Relaxed structures from a DFT study of Sn on Si's site next to interstitial C in Si (Fd-3m)

They can include metastable forms and reference structures, such as a clean host or a free molecule. Learned potentials proposed many of the starting structures, and made any amorphous part.

A periodic cell (CSi255Sn, charge +1, net moment 1 μB), relaxed in DD-r2SCAN (8.5% exact exchange):
257
Lattice="-10.8755 10.8755 10.8755 10.8755 -10.8755 10.8755 10.8755 10.8755 -10.8755" pbc="T T T"
Si 9.518 9.517 -9.515
Si 10.907 8.195 -8.148
Si 9.509 12.229 -6.791
Si 9.606 6.927 -6.677
Si 6.96 9.572 -6.593
Si 10.894 5.444 -5.404
Si 5.431 10.887 -5.378
Si 8.151 13.593 -5.434
Si 5.437 16.31 -5.437
Si 5.407 5.334 -5.253
Si 8.26 8.186 -5.253
Si 9.509 4.085 -4.067
Si 14.946 4.104 -4.105
Si 12.251 6.806 -4.052
Si 4.027 4.009 -3.956
Si 6.809 6.785 -4.016
Si 4.082 9.512 -4.034
Si 9.584 9.567 -3.956
Si 6.807 12.251 -4.044
Si 5.438 2.676 -2.658
Si 10.873 2.721 -2.719
Si 2.689 5.434 -2.665
Si 8.168 5.426 -2.675
Si 13.606 5.44 -2.707
Si 5.44 8.154 -2.68
Si 10.918 8.156 -2.658
Si 2.712 10.882 -2.698
Si 8.16 10.905 -2.665
Si 5.433 13.605 -2.7
Si 9.514 1.361 -1.359
Si 12.233 4.08 -1.359
Si 17.669 4.077 -1.365
Si 4.074 17.669 -1.363
Si 4.07 1.329 -1.323
Si 1.334 4.072 -1.328
Si 6.796 4.067 -1.33
Si 4.071 6.795 -1.332
Si 9.527 6.798 -1.33
Si 1.351 9.521 -1.345
Si 6.799 9.523 -1.332
Si 4.073 12.242 -1.345
Si 5.439 -0.02 0.019
Si 2.712 2.713 0.012
Si 8.162 2.709 0.014
Si 13.596 2.719 -0.008
Si 19.025 2.71 -0.004
Si 5.435 5.434 0.017
Si 10.885 5.432 0.014
Si 2.709 8.162 0.014
Si 8.16 8.159 0.017
Si 5.432 10.885 0.014
Si 2.708 13.607 0.004
Si 2.714 19.031 -0.004
Si 17.653 1.35 1.349
Si 6.8 1.35 1.366
Si 12.281 1.313 1.352
Si 1.352 1.354 1.363
Si 4.074 4.073 1.367
Si 9.537 4.057 1.366
Si 14.955 4.073 1.356
Si 1.348 6.797 1.365
Si 6.799 6.794 1.368
Si 12.244 6.794 1.366
Si 4.064 9.53 1.367
Si 9.521 9.52 1.367
Si 6.797 12.246 1.365
Si 1.325 12.269 1.361
Si 4.073 14.963 1.359
Si 1.353 17.679 1.36
Si 5.438 -2.72 2.719
Si 13.678 -0.084 2.68
Si 2.729 0.009 2.716
Si 8.163 -0.008 2.721
Si 19.026 -0.006 2.711
Si -0.011 2.711 2.718
Si 5.443 2.717 2.718
Si 10.909 2.685 2.712
Si 16.313 2.713 2.717
Si 2.71 5.435 2.717
Si 8.168 5.426 2.715
Si 13.602 5.431 2.721
Si -0.012 8.16 2.717
Si 5.432 8.162 2.716
Si 10.877 8.15 2.718
Si 2.695 10.899 2.715
Si 8.158 10.884 2.717
Si -0.053 13.646 2.714
Si 5.433 13.606 2.717
Si 2.714 16.324 2.717
Si 16.554 -2.96 3.321
Si 4.075 -4.068 4.075
Si 9.52 -4.073 4.08
Si 6.8 -1.365 4.076
Si 12.269 -1.38 4.063
Si 1.381 -1.332 4.089
Si 9.535 1.344 4.073
Si 14.974 1.325 4.063
Si 4.086 1.36 4.072
Si 1.349 4.073 4.071
Si 6.806 4.072 4.07
Si 12.25 4.059 4.073
Si 17.667 4.074 4.08
Si -1.377 6.798 4.066
Si 4.072 6.798 4.068
Si 9.521 6.788 4.07
Si 1.346 9.526 4.068
Si 6.796 9.521 4.068
Si 12.234 9.508 4.072
Si -1.379 12.25 4.071
Si 4.067 12.248 4.068
Si 1.344 14.973 4.071
Si 14.897 -4.242 4.283
Si 5.438 -5.421 5.425
Si 10.876 -5.432 5.442
Si 2.721 -2.714 5.444
Si 8.16 -2.718 5.439
Si 5.438 -0.006 5.429
Si 10.901 -0.015 5.428
Si 2.714 2.712 5.421
Si 8.167 2.709 5.425
Si 13.609 2.693 5.428
Si -0.022 5.433 5.415
Si 5.438 5.435 5.418
Si 10.885 5.427 5.425
Si -2.736 8.156 5.425
Si 2.708 8.162 5.418
Si 8.159 8.156 5.418
Si -5.443 10.873 5.444
Si -0.014 10.887 5.423
Si 5.432 10.886 5.418
Si 2.707 13.608 5.423
Si 13.582 -2.712 5.498
Si 0.004 0.006 5.453
Si -2.726 13.575 5.471
Si 9.515 -6.794 6.796
Si 6.798 -4.075 6.797
Si 12.218 -4.089 6.832
Si 4.082 -1.356 6.8
Si 9.526 -1.363 6.79
Si 1.364 1.368 6.801
Si 6.802 1.35 6.778
Si 12.241 1.353 6.795
Si -1.363 4.079 6.796
Si 4.074 4.071 6.765
Si 9.522 4.072 6.781
Si 14.956 4.068 6.79
Si -4.082 6.796 6.797
Si 1.331 6.801 6.755
Si 6.795 6.799 6.769
Si 12.244 6.792 6.778
Si -6.801 9.512 6.8
Si -1.385 9.524 6.771
Si 4.068 9.526 6.771
Si 9.523 9.52 6.765
Si -4.087 12.218 6.824
Si 1.346 12.248 6.777
Si 6.793 12.263 6.755
Si 8.159 -0.003 8.144
Si 5.429 2.706 8.122
Si 10.875 2.719 8.149
Si 2.681 5.422 8.087
Si 8.155 5.439 8.123
Si 13.597 5.435 8.144
Si -0.035 8.154 8.11
Si 5.432 8.162 8.116
Si 10.888 8.165 8.122
Si 2.706 10.888 8.124
Si 8.172 10.913 8.087
Si 5.439 13.629 8.11
Si 10.872 -8.153 8.158
Si 8.156 -5.436 8.157
Si 5.44 -2.717 8.158
Si 10.864 -2.714 8.175
Si 2.721 0.002 8.159
Si -0.004 2.722 8.158
Si -2.721 5.438 8.157
Si -5.44 8.154 8.158
Si -8.159 10.873 8.159
Si -2.722 10.864 8.168
Si 4.022 6.789 9.418
Si 1.303 9.534 9.445
Si 6.804 9.572 9.418
Si 4.06 12.291 9.445
Si 4.087 -4.077 9.523
Si 9.506 -4.08 9.526
Si 6.8 -1.356 9.512
Si -1.353 1.385 9.548
Si 4.082 1.364 9.511
Si 9.512 1.358 9.503
Si -4.077 4.088 9.526
Si 1.359 4.085 9.505
Si 6.797 4.062 9.462
Si 12.236 4.082 9.503
Si -1.358 6.8 9.51
Si 9.532 6.797 9.462
Si -4.08 9.507 9.523
Si 12.23 9.512 9.511
Si 9.509 12.235 9.505
Si 1.39 -1.351 9.552
Si 5.35 5.384 10.749
Si 8.21 8.244 10.749
Si 8.136 2.716 10.849
Si 10.878 5.458 10.849
Si 2.641 8.145 10.753
Si 5.449 10.953 10.753
Si 5.441 -5.441 10.876
Si 10.855 -5.44 10.893
Si 2.739 -2.721 10.895
Si 8.149 -2.716 10.878
Si 0.006 0.007 10.888
Si 5.439 0.004 10.871
Si 10.862 0.011 10.88
Si -2.717 2.739 10.893
Si 2.717 2.723 10.866
Si -5.441 5.444 10.878
Si 0.009 5.444 10.872
Si -2.716 8.153 10.876
Si 0 10.874 10.868
Si 10.871 10.877 10.866
Si 6.519 7.075 11.841
Si 4.081 9.513 11.977
Si 9.498 -6.805 12.241
Si 6.792 -4.079 12.234
Si 4.089 -1.356 12.241
Si 9.506 -1.354 12.235
Si 1.364 1.367 12.239
Si 6.79 1.365 12.235
Si -1.352 4.096 12.241
Si 4.076 4.076 12.236
Si 9.481 4.113 12.161
Si -4.078 6.801 12.234
Si 1.369 6.817 12.225
Si -6.801 9.505 12.241
Si -1.355 9.514 12.231
C 5.314 8.28 12.5
Si 8.142 -5.442 13.592
Si 5.439 -2.72 13.595
Si 2.709 -0.011 13.592
Si 8.146 0.004 13.593
Si 0.007 2.729 13.594
Si 5.399 2.687 13.603
Si 2.725 5.443 13.587
Si -2.715 5.451 13.592
Sn 7.937 5.657 13.634
Si 0.005 8.157 13.592
Si -1.355 1.369 14.946
Si -4.079 4.095 14.942
Si 4.083 -4.082 14.952
Si 6.787 -1.356 14.951
Si 4.051 1.337 14.964
Si 1.364 4.085 14.96
Si 6.667 3.987 15.074
Si 2.725 -2.72 16.305
Si 0.006 0.004 16.296
Si -2.715 2.74 16.29
Si 2.713 2.715 16.328
Si 1.35 1.355 17.677

A periodic cell (CSi255Sn), relaxed in DD-r2SCAN (8.5% exact exchange):
257
Lattice="-10.8755 10.8755 10.8755 10.8755 -10.8755 10.8755 10.8755 10.8755 -10.8755" pbc="T T T"
Si 9.517 9.515 -9.515
Si 10.864 8.163 -8.142
Si 9.504 6.801 -6.789
Si 10.872 5.444 -5.438
Si 8.146 8.167 -5.437
Si 9.516 4.084 -4.084
Si 6.789 6.802 -4.083
Si 12.228 6.806 -4.085
Si 4.084 9.524 -4.077
Si 9.498 9.539 -4.086
Si 6.776 12.278 -4.093
Si 3.933 14.91 -3.855
Si 5.444 2.719 -2.712
Si 2.741 5.438 -2.737
Si 8.146 5.439 -2.731
Si 13.592 5.439 -2.736
Si 5.436 8.161 -2.718
Si 10.862 8.17 -2.735
Si 2.724 10.88 -2.715
Si 8.138 10.906 -2.731
Si 5.44 13.577 -2.646
Si 2.619 16.286 -2.529
Si 9.524 1.361 -1.356
Si 6.8 4.081 -1.356
Si 12.229 4.072 -1.389
Si 4.081 6.798 -1.359
Si 9.501 6.802 -1.384
Si 1.363 9.517 -1.361
Si 6.793 9.528 -1.367
Si 4.086 1.374 -1.334
Si 4.07 12.213 -1.318
Si 1.29 14.908 -1.237
Si 13.587 2.689 -0.06
Si 10.881 -0.001 0.004
Si 2.721 2.729 0.01
Si 8.161 2.722 0.004
Si 5.44 5.44 0.002
Si 10.858 5.433 -0.042
Si 2.718 8.155 0.002
Si 8.152 8.16 -0.015
Si 0.001 10.869 0.004
Si 5.44 10.86 0.024
Si 5.438 0.044 0.063
Si 2.713 13.565 0.053
Si -0.045 16.312 0.063
Si 17.686 1.295 1.273
Si 12.245 1.363 1.35
Si 14.948 4.025 1.283
Si 12.213 6.793 1.296
Si 9.514 9.511 1.346
Si 9.541 -1.352 1.391
Si 14.957 -1.354 1.353
Si 4.079 -1.347 1.391
Si 1.36 1.358 1.36
Si 6.806 1.391 1.397
Si 4.078 4.087 1.367
Si 9.526 4.083 1.354
Si 1.353 6.793 1.353
Si 6.802 6.799 1.356
Si 4.076 9.503 1.373
Si 1.352 12.21 1.391
Si 6.801 12.225 1.377
Si -1.392 14.945 1.397
Si 4.075 14.946 1.388
Si 1.346 17.672 1.391
Si 16.326 2.635 2.599
Si 13.545 5.38 2.601
Si 5.44 -2.715 2.737
Si 10.897 -2.715 2.738
Si 16.31 -2.713 2.718
Si 2.712 0.011 2.733
Si 8.165 0.008 2.733
Si 13.606 0.017 2.72
Si 19.027 0.003 2.705
Si -0.004 2.723 2.705
Si 5.436 2.74 2.739
Si 10.888 2.722 2.716
Si 2.712 5.441 2.718
Si 8.165 5.439 2.715
Si -0.017 8.144 2.72
Si 5.44 8.147 2.723
Si 10.875 8.137 2.687
Si 2.715 10.854 2.738
Si 8.167 10.862 2.724
Si -0.009 13.585 2.733
Si 5.442 13.584 2.734
Si -2.74 16.315 2.739
Si 2.714 16.31 2.737
Si 4.074 -4.075 4.088
Si 9.528 -4.078 4.085
Si 14.959 -4.076 4.077
Si 6.802 -1.353 4.087
Si 1.334 -1.335 4.086
Si 12.254 -1.348 4.083
Si 17.67 -1.349 4.074
Si -1.416 1.416 4.068
Si 4.074 1.371 4.087
Si 9.528 1.368 4.081
Si 14.98 1.381 4.068
Si 1.348 4.081 4.074
Si 6.803 4.089 4.084
Si 12.247 4.085 4.077
Si -1.382 6.77 4.067
Si 4.075 6.792 4.077
Si 9.529 6.79 4.078
Si 1.347 9.496 4.083
Si 6.803 9.505 4.08
Si -1.368 12.223 4.081
Si 4.077 12.223 4.085
Si 1.353 14.948 4.087
Si 2.704 -2.705 5.434
Si 8.166 -2.715 5.438
Si 13.608 -2.713 5.436
Si -0.042 0.041 5.425
Si 5.431 0.002 5.438
Si 10.892 0.013 5.439
Si 16.312 0.012 5.436
Si 2.708 2.729 5.438
Si 8.149 2.71 5.436
Si 13.62 2.745 5.437
Si -2.82 2.819 5.384
Si -0.012 5.438 5.436
Si 5.437 5.438 5.435
Si 10.853 5.399 5.448
Si -2.745 8.13 5.437
Si 2.712 8.142 5.436
Si 8.164 8.143 5.435
Si -5.4 10.897 5.448
Si -0.014 10.859 5.439
Si 5.441 10.863 5.437
Si -2.711 13.601 5.436
Si 2.715 13.585 5.438
Si -5.609 5.608 6.005
Si 6.803 -4.079 6.789
Si 12.253 -4.078 6.785
Si 4.068 -1.354 6.791
Si 9.529 -1.351 6.788
Si 1.336 1.377 6.79
Si 6.791 1.359 6.791
Si 12.252 1.376 6.798
Si -1.403 4.099 6.782
Si 4.073 4.086 6.793
Si 9.498 4.053 6.807
Si 1.351 6.791 6.799
Si 6.802 6.783 6.791
Si -1.377 9.498 6.798
Si 4.077 9.498 6.785
Si 9.535 9.495 6.788
Si 1.35 12.221 6.788
Si 6.807 12.221 6.788
Si -4.053 12.252 6.807
Si -6.783 14.948 6.791
Si 4.078 14.948 6.789
Si 12.157 6.673 6.914
Si -6.674 9.593 6.914
Si -4.035 6.942 7.021
Si 8.166 -5.444 8.139
Si 5.436 -2.717 8.14
Si 10.895 -2.714 8.135
Si 2.704 0.013 8.141
Si 8.161 0.005 8.142
Si -0.031 2.737 8.145
Si 5.436 2.729 8.144
Si 5.437 8.134 8.139
Si 2.713 10.855 8.135
Si 8.171 10.858 8.139
Si -0.006 13.589 8.142
Si 5.444 13.585 8.139
Si 10.875 2.713 8.172
Si -2.702 5.435 8.23
Si 2.714 5.438 8.158
Si 8.156 5.431 8.163
Si 10.861 8.146 8.188
Si -0.005 8.151 8.161
Si -8.147 10.889 8.188
Si -2.714 10.875 8.172
Si -5.411 8.256 8.346
Si 6.805 -6.806 9.495
Si 12.267 -6.805 9.482
Si 4.082 -4.083 9.495
Si 9.542 -4.081 9.476
Si 1.352 -1.353 9.498
Si 6.802 -1.354 9.486
Si -1.367 1.366 9.515
Si 4.073 1.373 9.491
Si 9.513 1.351 9.52
Si 1.347 4.082 9.509
Si 6.793 4.074 9.52
Si 4.077 6.794 9.517
Si 9.501 6.789 9.542
Si -9.509 9.508 9.527
Si 1.358 9.512 9.515
Si 6.805 9.484 9.482
Si 4.08 12.208 9.476
Si -4.08 4.08 9.565
Si -6.811 6.81 9.585
Si -1.338 6.805 9.558
Si -4.033 9.584 9.638
Si 8.171 -8.172 10.84
Si 5.443 -5.444 10.848
Si 10.917 -5.439 10.818
Si 2.718 -2.718 10.84
Si 8.186 -2.713 10.815
Si 5.442 0.017 10.833
Si 5.438 10.833 10.818
Si -0.001 0.001 10.867
Si -2.713 2.712 10.9
Si 2.715 2.723 10.861
Si 8.153 2.714 10.88
Si -5.441 5.44 10.916
Si 0.015 5.434 10.9
Si 5.435 5.435 10.878
Si -8.169 8.169 10.924
Si -2.69 8.162 10.929
Si 2.72 8.157 10.877
Si 8.145 8.153 10.885
Si -10.873 10.873 10.874
Si 9.58 -6.811 12.149
Si 6.85 -4.073 12.158
Si 9.512 -1.37 12.225
Si 4.081 -1.339 12.172
Si 6.792 1.349 12.23
Si 1.364 1.361 12.222
Si 4.075 4.073 12.232
Si 1.372 6.799 12.248
Si 6.787 6.796 12.242
Si -1.351 4.074 12.252
Si -4.071 6.8 12.263
Si 8.24 -5.451 13.474
Si 5.495 -2.67 13.476
Si 2.738 0 13.563
Si 8.152 -0.013 13.591
Si 0.013 2.708 13.6
Si 5.436 2.71 13.59
Si -2.71 5.433 13.61
Si 2.728 5.434 13.599
Si 4.376 -4.377 14.576
Si 6.772 -6.772 14.687
Si 1.399 -1.4 14.88
Si 6.79 -1.373 14.952
Si -1.326 1.325 14.957
Si 4.085 1.346 14.953
Si -4.066 4.065 14.962
Si 1.37 4.072 14.955
Si 6.786 4.072 14.959
C 5.558 -5.559 15.195
Sn 2.946 -2.946 16.326
Si 0.054 -0.055 16.301
Si -2.696 2.695 16.309
Si 2.732 2.71 16.31
Si -5.434 5.433 16.312
Si 0.012 5.433 16.312
Si 5.437 5.438 16.311
Si 1.38 1.34 17.663
Si -1.347 4.068 17.664
Si 0.017 2.704 19.014
Si -1.346 1.345 20.368

A periodic cell (CSi255Sn, charge -1, net moment 1 μB), relaxed in DD-r2SCAN (8.5% exact exchange):
257
Lattice="-10.8755 10.8755 10.8755 10.8755 -10.8755 10.8755 10.8755 10.8755 -10.8755" pbc="T T T"
Si 9.516 9.519 -9.515
Si 10.865 8.164 -8.145
Si 9.505 6.802 -6.791
Si 5.438 5.436 -5.437
Si 10.872 5.443 -5.439
Si 8.146 8.168 -5.439
Si 5.438 10.891 -5.439
Si 6.789 6.802 -4.083
Si 12.228 6.806 -4.085
Si 4.084 9.527 -4.077
Si 9.498 9.539 -4.086
Si 6.779 12.277 -4.088
Si 3.977 14.881 -3.841
Si 5.445 2.714 -2.713
Si 2.74 5.436 -2.735
Si 8.145 5.438 -2.734
Si 13.592 5.439 -2.735
Si 5.435 8.163 -2.719
Si 10.862 8.17 -2.737
Si 2.726 10.882 -2.71
Si 8.14 10.904 -2.731
Si 5.44 13.547 -2.627
Si 2.64 16.267 -2.551
Si 9.522 1.359 -1.356
Si 6.801 4.079 -1.357
Si 12.227 4.074 -1.388
Si 4.081 6.798 -1.359
Si 9.497 6.802 -1.388
Si 1.365 9.517 -1.361
Si 6.79 9.528 -1.367
Si 4.084 1.367 -1.338
Si 4.075 12.197 -1.298
Si 1.297 14.915 -1.242
Si 13.589 2.686 -0.064
Si 10.882 -0.001 0.005
Si 2.721 2.726 0.007
Si 8.164 2.722 0.006
Si 5.44 5.438 0.001
Si 10.854 5.438 -0.045
Si 2.718 8.153 0.004
Si 8.149 8.161 -0.018
Si 5.438 10.847 0.04
Si 0.001 10.869 0.005
Si 5.44 0.043 0.061
Si 2.712 13.565 0.052
Si -0.044 16.311 0.061
Si 17.681 1.309 1.283
Si 12.246 1.363 1.35
Si 14.944 4.022 1.276
Si 12.204 6.801 1.291
Si 9.51 9.51 1.344
Si 9.54 -1.353 1.391
Si 14.958 -1.352 1.354
Si 4.077 -1.349 1.386
Si 1.356 1.359 1.36
Si 6.806 1.391 1.397
Si 4.078 4.085 1.364
Si 9.53 4.083 1.356
Si 1.351 6.792 1.354
Si 6.803 6.797 1.356
Si 4.076 9.492 1.383
Si 1.352 12.21 1.391
Si 6.802 12.224 1.379
Si -1.391 14.944 1.397
Si 4.076 14.946 1.384
Si 1.349 17.673 1.386
Si 16.323 2.654 2.61
Si 13.547 5.389 2.574
Si 5.44 -2.714 2.734
Si 10.899 -2.713 2.74
Si 16.313 -2.712 2.717
Si 2.711 0.01 2.73
Si 8.169 0.011 2.734
Si 13.609 0.019 2.722
Si 19.026 0.01 2.705
Si -0.011 2.724 2.705
Si 5.438 2.74 2.739
Si 10.899 2.728 2.72
Si 2.712 5.438 2.717
Si 8.168 5.44 2.715
Si -0.02 8.142 2.722
Si 5.441 8.139 2.73
Si 10.873 8.15 2.687
Si 2.713 10.852 2.74
Si 8.167 10.863 2.725
Si -0.011 13.582 2.734
Si 5.44 13.585 2.733
Si -2.741 16.313 2.739
Si 2.714 16.31 2.734
Si 4.069 -4.069 4.086
Si 9.529 -4.077 4.085
Si 14.965 -4.075 4.08
Si 6.803 -1.352 4.085
Si 1.327 -1.328 4.086
Si 12.255 -1.345 4.085
Si 17.67 -1.346 4.073
Si -1.434 1.433 4.075
Si 4.073 1.37 4.085
Si 9.534 1.371 4.081
Si 14.979 1.386 4.069
Si 1.346 4.081 4.073
Si 6.805 4.09 4.084
Si 12.266 4.095 4.073
Si -1.387 6.772 4.069
Si 4.075 6.786 4.08
Si 9.534 6.792 4.076
Si 1.345 9.495 4.085
Si 6.805 9.502 4.081
Si -1.371 12.217 4.081
Si 4.077 12.222 4.085
Si 1.352 14.948 4.085
Si 5.436 -5.436 5.435
Si 2.699 -2.7 5.433
Si 8.167 -2.714 5.438
Si 13.611 -2.711 5.435
Si 5.432 0.003 5.437
Si 10.896 0.018 5.443
Si -0.052 0.051 5.424
Si 2.707 2.729 5.436
Si 8.153 2.712 5.437
Si -2.844 2.844 5.389
Si 13.634 2.754 5.448
Si -0.016 5.437 5.437
Si 5.439 5.437 5.438
Si 10.862 5.403 5.444
Si -2.754 8.116 5.448
Si 2.71 8.14 5.435
Si 8.169 8.142 5.435
Si -5.404 10.889 5.444
Si -0.018 10.854 5.443
Si 5.442 10.861 5.436
Si -2.713 13.598 5.437
Si 2.714 13.584 5.438
Si -5.664 5.664 6.062
Si 6.803 -4.078 6.789
Si 12.256 -4.078 6.784
Si 4.069 -1.353 6.79
Si 9.531 -1.349 6.789
Si 1.336 1.377 6.79
Si 6.793 1.36 6.789
Si 12.26 1.383 6.799
Si -1.402 4.096 6.787
Si 4.073 4.086 6.792
Si 9.506 4.055 6.803
Si 1.348 6.791 6.798
Si 6.805 6.784 6.793
Si -1.383 9.491 6.799
Si 4.077 9.495 6.784
Si 9.54 9.494 6.787
Si -4.056 12.245 6.803
Si 1.349 12.219 6.789
Si 6.808 12.221 6.787
Si -6.784 14.946 6.793
Si 4.077 14.948 6.789
Si -1.361 14.958 6.79
Si 12.182 6.673 6.899
Si -6.673 9.569 6.899
Si -4.006 6.899 7.035
Si 8.167 -5.445 8.137
Si 5.436 -2.717 8.14
Si 10.898 -2.714 8.133
Si 2.705 0.014 8.139
Si 8.161 0.006 8.142
Si -0.029 2.736 8.145
Si 5.437 2.731 8.142
Si 5.439 8.136 8.141
Si 2.714 10.852 8.133
Si 8.174 10.856 8.138
Si -0.006 13.59 8.142
Si 5.445 13.584 8.137
Si 10.879 2.716 8.173
Si -2.672 5.435 8.248
Si 2.712 5.44 8.156
Si 8.161 5.431 8.162
Si -0.007 8.149 8.165
Si 10.875 8.137 8.176
Si -8.137 10.875 8.176
Si -2.716 10.872 8.173
Si -5.392 8.236 8.324
Si 6.804 -6.804 9.493
Si 12.262 -6.805 9.485
Si 4.081 -4.082 9.496
Si 9.545 -4.08 9.472
Si 1.351 -1.352 9.495
Si 6.801 -1.352 9.487
Si -1.366 1.366 9.517
Si 4.073 1.378 9.488
Si 9.516 1.353 9.519
Si 1.347 4.085 9.509
Si 6.797 4.074 9.518
Si 4.078 6.794 9.516
Si 9.508 6.791 9.538
Si -9.505 9.504 9.522
Si 1.359 9.511 9.515
Si 6.804 9.488 9.485
Si 4.079 12.206 9.472
Si -4.075 4.074 9.561
Si -6.803 6.802 9.566
Si -1.322 6.8 9.578
Si -4.04 9.578 9.633
Si 8.17 -8.17 10.84
Si 5.444 -5.444 10.848
Si 10.91 -5.44 10.823
Si 2.714 -2.714 10.839
Si 8.189 -2.713 10.811
Si 5.437 0.022 10.831
Si 5.44 10.84 10.823
Si -0.002 0.002 10.868
Si -2.713 2.713 10.902
Si 2.714 2.727 10.858
Si 8.153 2.711 10.882
Si -5.438 5.438 10.91
Si 0.028 5.437 10.915
Si 5.437 5.435 10.877
Si -8.161 8.16 10.911
Si -2.69 8.163 10.928
Si 2.722 8.157 10.879
Si 8.149 8.154 10.882
Si -10.871 10.87 10.87
Si 9.566 -6.806 12.158
Si 6.854 -4.068 12.151
Si 9.512 -1.371 12.225
Si 4.074 -1.329 12.167
Si 6.792 1.345 12.231
Si 1.366 1.365 12.219
Si 4.078 4.072 12.231
Si 6.79 6.797 12.24
Si -1.348 4.073 12.255
Si -4.071 6.799 12.259
Si 1.383 6.799 12.259
Si 5.486 -2.672 13.449
Si 8.221 -5.448 13.486
Si 2.726 0.002 13.563
Si 8.147 -0.024 13.596
Si 0.012 2.708 13.6
Si 5.435 2.707 13.591
Si -2.71 5.435 13.609
Si 2.736 5.434 13.606
Si 4.343 -4.343 14.558
Si 6.723 -6.724 14.72
Si 1.382 -1.382 14.891
Si 6.78 -1.391 14.948
Si -1.337 1.337 14.96
Si 4.083 1.341 14.951
Si -4.073 4.073 14.961
Si 1.373 4.07 14.956
Si 6.785 4.07 14.96
C 5.512 -5.513 15.227
Sn 2.957 -2.957 16.283
Si 0.039 -0.039 16.295
Si -2.705 2.705 16.306
Si 2.733 2.706 16.311
Si 0.014 5.433 16.311
Si 1.381 1.335 17.663
Si -1.346 4.067 17.663
Si 0.019 2.702 19.013
Si -1.346 1.346 20.369
